Relaxed crystal structures

MgTe2 (Pnnm), relaxed in HSEsol:
{"group": "Pnnm", "cell": {"a": 5.744, "b": 7.011, "c": 4.384}, "sites": [["Mg", "2a", 0, 0, 0], ["Te", "4g", 0.1906, 0.3837, 0]]}

Mg3CdTe8 (R-3), relaxed in HSEsol:
{"group": "R-3", "cell": {"a": 9.905, "c": 12.208}, "sites": [["Cd", "3a", 0, 0, 0], ["Mg", "9e", 0.5, 0, 0], ["Te", "6c", 0, 0, 0.388], ["Te", "18f", 0.2455, 0.9842, 0.8682]]}

MgTe3 (Cmcm), relaxed in HSEsol:
{"group": "Cmcm", "cell": {"a": 4.265, "b": 8.048, "c": 14.744}, "sites": [["Mg", "4a", 0, 0, 0], ["Te", "8f", 0, 0.3307, 0.0978], ["Te", "4c", 0, 0.5244, 0.25]]}

MgTe3 (P21/m), relaxed in HSEsol:
{"group": "P2_1/m", "cell": {"a": 4.393, "b": 14.666, "c": 4.534, "beta": 124.8}, "sites": [["Mg", "2a", 0, 0, 0], ["Te", "4f", 0.2903, 0.1041, 0.6887], ["Te", "2e", 0.7686, 0.25, 0.1619]]}

MgTe2 (Pbca), relaxed in HSEsol:
{"group": "Pbca", "cell": {"a": 7.012, "b": 7.041, "c": 14.079}, "sites": [["Mg", "8c", 0.0028, 0.1799, 0.1284], ["Te", "8c", 0.6127, 0.0657, 0.1794], ["Te", "8c", 0.3832, 0.2944, 0.0721]]}

Mg15CdTe32 (R-3), relaxed in HSEsol:
{"group": "R-3", "cell": {"a": 19.806, "c": 12.147}, "sites": [["Cd", "3a", 0, 0, 0], ["Mg", "9e", 0.5, 0, 0], ["Mg", "18f", 0.2505, 0, -0.0005], ["Mg", "18f", 0.2498, 0.4998, 0.001], ["Te", "6c", 0, 0, 0.3876], ["Te", "18f", 0.5, 0.0002, 0.3875], ["Te", "18f", 0.8771, 0.0081, 0.8687], ["Te", "18f", 0.3792, 0.0082, 0.8704], ["Te", "18f", 0.8793, 0.5082, 0.8707], ["Te", "18f", 0.3789, 0.5081, 0.8711]]}
